Relaxed structures: amorphous Al55Y36Si9 oxide

A learned potential made each cell by melting and quenching, and set its density. DFT then relaxed only the atoms.

A cell of the glass (Al17O48Si3Y11), relaxed in r2SCAN:
79
Lattice="10.0126 0 0 0 10.0126 0 0 0 10.0126" pbc="T T T"
Si 5.174 0.905 0.076
O 2.543 5.889 0.315
O 8.528 5.417 0.354
O 5.502 2.43 0.56
O 2.062 3.045 0.567
Y 4.021 4.184 0.652
Y 0.477 4.666 0.722
Si 8.881 1.064 1.341
O 6.257 4.718 1.268
O 2.644 8.438 1.325
O 5.568 9.868 1.255
O 8.257 2.584 1.391
O 0.475 1.049 1.452
Si 2.431 6.85 1.702
O 7.387 7.494 1.654
Al 6.649 3.05 1.841
Al 7.615 5.753 1.836
Al 1.679 2.165 2.09
O 0.97 6.367 2.227
O 8.175 0.184 2.524
O 3.117 1.378 2.745
O 3.708 4.023 2.733
O 3.673 6.674 2.735
O 0.726 3.376 2.993
Al 7.667 8.587 3
Y 4.187 9.197 2.996
O 6.033 2.804 3.439
O 8.198 5.172 3.374
Al 4.254 2.521 3.675
O 6.13 8.394 3.885
O 9.06 8.202 3.961
Al 3.658 5.229 4.085
Y 9.967 6.252 4.357
O 4.494 0.888 4.629
Al 0.227 2.905 4.619
O 1.192 1.394 4.841
O 5.315 5.551 4.755
O 2.258 6.105 4.842
O 2.846 8.963 4.983
Y 9.419 0.025 5.109
O 8.652 2.175 5.108
O 3.62 3.486 5.101
Al 6.065 7.079 5.088
Al 2.756 0.711 5.216
Y 7.095 3.907 5.156
O 0.127 4.316 5.709
O 7.659 6.644 5.787
Al 2.338 7.503 5.887
O 0.651 7.974 6.251
O 5.237 7.931 6.415
Y 5.423 0.189 6.522
O 7.565 9.559 6.505
O 5.766 2.579 6.686
Al 4.01 2.935 6.715
O 3.247 1.255 6.865
Al 7.758 7.813 7.087
O 0.018 0.467 7.262
O 8.017 4.069 7.416
O 3.049 6.835 7.389
Al 9.823 4.245 7.46
Al 0.357 8.813 7.808
Y 8.237 1.563 7.908
O 3.01 3.644 8.008
Al 4.787 7.1 7.977
O 6.65 7.066 8.326
O 0.842 5.294 8.425
Al 2.624 5.401 8.351
O 8.891 8.121 8.392
O 9.953 2.82 8.519
Y 1.756 1.629 8.649
O 6.068 0.595 8.746
O 4.669 5.437 8.768
O 1.714 9.245 8.776
Y 6.895 5.009 8.983
O 4.58 8.322 9.2
Al 3.104 9.03 9.742
O 3.584 0.755 9.802
O 8.454 0.458 9.896
Y 7.071 8.683 9.851

A cell of the glass (Al17O48Si3Y11), relaxed in r2SCAN:
79
Lattice="10.0126 0 0 0 10.0126 0 0 0 10.0126" pbc="T T T"
Al 6.187 5.33 0.005
O 5.661 3.626 0.137
O 0.205 5.348 0.089
O 2.659 7.044 0.17
Al 6.021 9.392 0.217
Al 1.906 5.456 0.486
Al 7.001 2.386 0.587
O 4.341 9.106 0.638
O 1.769 0.124 0.928
O 8.945 0.585 0.896
O 6.079 0.983 0.86
O 5.138 6.393 0.86
O 7.272 8.287 0.903
Al 3.52 0.614 0.984
O 7.587 5.492 1.005
O 0.29 2.929 1.056
Al 8.944 8.844 1.074
Al 3.961 7.633 1.524
Si 9.486 1.787 1.816
Y 9.38 4.87 2.094
Al 6.659 6.718 2.081
O 8.046 2.607 2.188
O 1.843 5.34 2.208
O 9.853 8.608 2.545
O 3.507 1.252 2.653
Al 1.327 9.576 2.655
O 5.35 7.834 2.755
O 2.747 8.311 2.751
O 0.307 1.243 3.104
O 8.199 6.689 3.196
O 6.123 5.38 3.339
Al 1.85 5.261 3.931
Si 4.302 1.449 4.048
O 5.267 2.785 4.121
O 5.504 0.306 4.179
O 0.414 4.267 4.194
Al 5.406 8.559 4.294
Al 5.071 4.521 4.413
Y 7.379 1.599 4.539
Al 2.574 8.131 4.539
Al 7.231 6.062 4.641
O 1.398 9.455 4.566
O 3.365 4.799 4.744
Y 9.374 8.02 4.735
O 1.478 6.78 4.781
O 6.773 7.801 5.092
Y 0.877 1.502 5.309
O 3.334 1.394 5.372
O 4.085 8.281 5.405
O 8.918 0.303 5.507
O 8.375 3.157 5.526
O 8.764 5.977 5.592
Al 9.625 4.396 5.847
O 6.021 5.174 5.809
O 6.502 1.479 6.649
O 1.159 3.482 6.614
Y 2.921 4.834 6.998
Y 6.03 7.398 7.198
Y 6.976 3.69 7.311
O 8.217 8.149 7.341
Y 4.507 0.933 7.371
O 4.5 3.272 7.638
O 9.082 4.497 7.63
Y 8.193 0.242 7.676
O 1.46 6.478 7.881
O 3.975 6.742 7.861
O 0.377 0.948 8.202
O 2.433 8.996 8.348
O 6.764 5.745 8.431
O 5.978 9.409 8.419
Y 9.191 6.544 8.468
Si 2.651 7.397 8.542
Y 0.196 3.136 8.857
O 7.938 2.479 9.085
Al 1.091 9.728 9.296
Al 4.103 3.22 9.368
O 2.687 4.253 9.431
O 3.674 1.547 9.497
O 9.868 8.482 9.62

A cell of the glass (Al17O48Si3Y11), relaxed in r2SCAN:
79
Lattice="10.0126 0 0 0 10.0126 0 0 0 10.0126" pbc="T T T"
O 6.877 5.495 0.127
O 9.078 7.124 0.111
O 2.815 9.445 0.169
Y 0.647 9.589 0.262
Al 6.547 9.74 0.595
Y 7.155 3.268 0.652
O 2.039 3.14 0.848
Si 7.673 6.719 0.876
O 7.982 0.699 1.004
O 5.065 0.589 1.094
O 6.767 8.046 1.073
O 9.27 3.722 1.214
O 3.735 7.247 1.208
O 4.755 3.266 1.269
Y 3.313 4.997 1.368
O 1.11 5.651 1.351
O 0.501 1.132 2.027
O 8.189 5.978 2.32
O 1.299 8.597 2.309
Al 5.036 1.827 2.399
Al 1.686 2.395 2.42
Al 9.878 4.942 2.409
Al 8.88 0.645 2.529
Y 3.421 9.211 2.57
O 6.643 2.564 2.755
O 3.275 1.853 3.09
O 8.66 8.977 3.113
O 1.025 3.787 3.313
Al 0.157 8.08 3.54
O 5.341 0.365 3.647
O 5.815 5.256 3.849
O 3.219 5.356 3.82
O 0.357 6.279 3.821
Al 7.517 5.607 3.972
O 8.615 1.359 4.133
Al 7.382 2.675 4.323
O 8.372 4.145 4.427
Al 1.56 5.084 4.39
O 4.587 7.519 4.435
Si 4.559 5.863 4.631
Y 6.758 8.999 4.604
O 2.92 9.693 4.709
O 7.669 6.996 5.021
O 0.263 8.954 5.158
Y 4.137 1.364 5.346
Al 9.351 0.438 5.488
Al 3.631 8.439 5.638
O 6.332 2.251 5.696
O 1.464 4.567 6.026
O 4.456 5.507 6.227
O 7.892 9.865 6.258
O 2.37 7.505 6.366
O 4.996 9.3 6.41
O 0.094 1.708 6.456
Al 8.045 6.673 6.727
Al 0.758 8.16 6.68
Y 9.546 3.97 6.913
O 7.677 4.967 7.024
O 9.743 6.819 7.101
O 3.009 1.608 7.301
Al 1.34 1.095 7.598
Y 2.528 5.632 7.554
O 6.712 7.285 7.647
Y 7.233 1.545 7.659
Al 5.639 8.594 7.913
O 0.836 9.436 7.869
Y 5.806 5.179 8.15
O 4.289 7.698 8.635
O 8.71 2.808 8.779
O 5.878 2.896 8.759
O 0.659 4.661 8.815
O 6.359 9.874 8.848
O 3.739 4.657 9.087
O 1.014 1.597 9.243
O 1.84 7.166 9.262
Y 3.798 2.34 9.464
Al 0.496 6.142 9.831
Si 3.22 7.904 9.834
Al 0.294 3.134 9.859

A cell of the glass (Al17O48Si3Y11), relaxed in r2SCAN:
79
Lattice="10.0126 0 0 0 10.0126 0 0 0 10.0126" pbc="T T T"
O 2.184 9.609 0.238
Y 3.617 1.146 0.422
Al 8.266 4.726 0.422
Y 6.066 7.356 0.477
O 7.7 2.986 0.651
Al 4.127 4.783 0.72
Al 0.708 8.847 0.741
O 9.931 4.726 1.051
O 3.187 6.215 1.12
O 7.912 6.273 1.221
Y 0.197 2.445 1.252
O 9.77 0.135 1.494
O 2.238 2.557 1.741
O 0.931 7.312 1.819
O 4.545 3.804 2.181
O 4.886 0.485 2.271
Al 9.339 6.555 2.32
Y 6.468 2.168 2.408
O 5.335 7.454 2.485
Al 2.5 6.811 2.634
Al 2.924 3.578 3.052
Al 9.224 9.776 3.141
O 8.902 8.067 3.215
Al 4.754 8.963 3.213
O 7.183 4.008 3.299
O 3.01 8.393 3.414
O 7.765 0.687 3.513
O 2.656 5.301 3.602
O 9.821 2.898 3.669
Y 5.591 5.664 3.927
O 9.46 5.712 3.916
O 0.681 0.266 4.099
Al 8.686 4.163 4.147
O 2.566 2.502 4.414
Al 0.895 1.943 4.688
Al 1.894 9.062 4.696
O 5.686 9.072 4.721
Al 8.974 7.348 4.941
O 7.193 6.728 4.954
Al 7.077 0.087 5.106
O 0.934 7.687 5.155
O 5.25 3.9 5.28
O 6.413 1.687 5.542
O 8.36 9.002 5.678
O 4.666 6.644 5.789
O 7.95 4.076 5.884
O 2.838 9.898 5.921
Si 6.516 3.229 6.008
Al 6.082 7.712 6.043
Y 3.837 1.951 6.159
Y 1.596 5.797 6.224
O 0.585 2.191 6.403
O 9.295 6.544 6.674
O 3.061 3.94 6.823
Al 8.023 5.459 7.214
O 6.246 9.39 7.172
O 6.714 6.665 7.538
O 6.083 3.357 7.579
Y 4.616 5.362 7.615
Si 9.997 1.547 7.78
O 0.389 9.986 7.794
O 2.692 6.86 7.884
Y 8.733 8.528 7.857
O 8.396 1.664 7.983
O 0.936 4.708 7.99
Y 2.517 9.144 8.025
O 3.107 1.592 8.209
Al 2.104 3.307 8.243
O 8.082 4.497 8.704
Si 6.044 9.795 8.754
Al 7.24 2.694 8.857
O 0.716 2.313 9.052
O 5.994 1.344 9.288
O 4.648 9.132 9.291
O 0.205 7.842 9.383
O 3.096 4.093 9.519
O 7.26 8.986 9.511
Y 1.421 5.961 9.649
O 5.463 5.401 9.809

A cell of the glass (Al18O49Si2Y12), relaxed in r2SCAN:
81
Lattice="10.0884 0 0 0 10.0884 0 0 0 10.0884" pbc="T T T"
O 2.953 2.121 0.324
Y 7.682 2.453 0.321
O 4.184 6.728 0.326
O 9.927 2.857 0.603
Al 7.786 5.433 0.552
Y 8.518 9.034 0.568
Si 3.74 0.711 0.669
Al 5.564 7.769 0.667
O 2.144 5.027 0.921
O 7.148 6.948 1.199
O 0.368 0.208 1.26
Al 0.738 4.11 1.514
O 4.975 1.246 1.622
Al 3.274 6.133 1.742
O 2.89 9.848 1.677
O 7.708 4.163 1.801
O 9.912 7.927 1.884
O 7.79 0.978 2.026
Al 1.336 9.011 2.036
O 5.2 8.427 2.236
O 2.243 7.4 2.48
O 1.394 2.911 2.72
Y 3.564 3.004 2.72
Al 6.249 1.163 2.893
O 0.128 5.117 2.852
O 4.078 5.141 2.921
Al 0.589 6.765 2.928
Y 0.028 1.391 3.411
O 5.974 2.793 3.508
Al 7.259 4.006 3.48
Y 6.687 7.389 3.531
Y 3.862 9.271 3.826
O 1.09 9.497 3.774
O 6.098 10.048 4.169
O 3.403 1.336 4.277
O 6.618 5.4 4.255
O 8.503 3.575 4.733
O 0.469 6.962 4.653
O 8.201 8.304 4.713
O 4.873 7.435 4.819
O 2.794 3.922 5.042
Al 9.973 8.673 4.955
O 9.119 0.368 5.063
Y 0.534 4.673 5.118
Y 4.588 5.177 5.157
Al 7.445 9.908 5.328
O 0.866 2.193 5.604
Al 2.633 2.243 5.573
O 7.218 1.563 6.267
Al 7.582 3.275 6.264
Al 4.627 7.6 6.567
O 3.994 9.242 6.56
O 0.381 8.912 6.713
O 3.421 6.338 6.77
O 6.069 4.038 6.862
O 6.941 9.326 6.92
Y 9.53 1.199 7.062
O 3.363 1.856 7.163
O 0.047 5.822 7.16
Y 5.408 0.732 7.498
O 8.858 3.356 7.537
O 5.844 6.991 7.636
Al 0.071 7.472 7.799
Y 2.335 9.485 7.907
Al 7.038 8.102 8.144
O 1.491 3.966 8.439
Al 9.896 4.542 8.384
Si 5.703 3.85 8.473
O 1.281 1.239 8.579
Al 2.694 2.681 8.66
O 4.107 3.989 8.695
O 8.696 7.879 8.676
Y 2.795 5.831 8.815
O 1.517 7.698 8.807
O 6.062 2.292 8.881
O 3.999 0.01 9.324
O 8.846 0.816 9.323
O 6.674 4.644 9.49
O 6.434 8.862 9.653
O 9.354 5.244 9.894
Al 0.331 1.337 10.043

A cell of the glass (Al17O48Si3Y11), relaxed in r2SCAN:
79
Lattice="10.0126 0 0 0 10.0126 0 0 0 10.0126" pbc="T T T"
O 8.365 1.645 0.115
O 2.493 0.743 0.201
O 8.534 5.036 0.241
Y 4.32 7.038 0.392
Y 7.983 7.604 0.382
O 1.873 3.645 0.464
Al 6.75 1.848 0.719
O 5.962 3.415 0.687
O 2.644 8.238 1.279
O 5.977 8.14 1.356
O 9.017 9.129 1.652
Si 9.025 4.986 1.847
O 4.352 5.278 1.848
Si 4.985 3.773 1.933
O 0.638 5.142 1.924
O 3.713 2.763 2.133
Y 0.732 7.723 2.235
Al 1.947 3.631 2.306
Y 2.858 0.552 2.404
O 6.902 1.363 2.393
O 8.536 6.465 2.376
O 8.49 3.708 2.578
Al 8.18 0.139 2.76
O 1.305 2.104 2.966
Al 5.736 8.472 3.074
O 5.888 3.759 3.322
Al 7.462 2.729 3.562
O 4.411 9.467 3.654
O 1.136 9.559 3.697
O 7.256 9.051 3.818
O 2.325 4.469 3.939
O 5.743 6.935 3.871
O 8.797 1.231 4.012
Y 4.399 5.383 4.307
O 1.409 7.111 4.312
Al 0.661 1.271 4.424
Y 7.858 6.686 4.517
Al 1.162 5.476 4.819
O 9.473 5.144 4.917
O 7.569 3.173 5.349
Al 0.85 8.58 5.297
O 2.67 1.159 5.358
O 9.162 8.036 5.541
O 0.356 2.662 5.772
O 4.644 3.79 5.804
Y 3.999 9.557 5.813
Y 7.987 9.831 5.84
O 0.273 0.198 5.949
Al 9.107 3.874 6.057
O 6.726 5.641 6.159
Al 6.279 3.941 6.263
Y 2.667 3.084 6.357
O 4.294 6.695 6.378
O 1.815 5.314 6.49
O 2.096 8.339 6.685
O 6.338 8.521 6.767
O 5.383 0.857 7.074
Al 2.729 6.699 7.112
Al 0.241 1.412 7.222
Al 5.883 6.865 7.168
O 8.447 1.366 7.496
O 8.977 4.538 7.721
O 6.445 3.514 7.987
O 1.253 2.503 8.12
Al 5.295 2.182 8.294
Al 5.836 9.58 8.349
O 3.706 2.787 8.396
O 0.148 0.124 8.691
O 4.45 8.542 8.706
Al 7.528 4.742 8.756
O 6.533 6.286 8.793
O 2.587 6.502 8.855
O 7.603 9.32 8.931
Si 8.629 0.594 8.958
Y 1.869 8.822 9.238
Y 0.766 5.177 9.287
Al 2.379 2.311 9.469
O 5.747 1.017 9.55
O 0.202 7.295 9.966
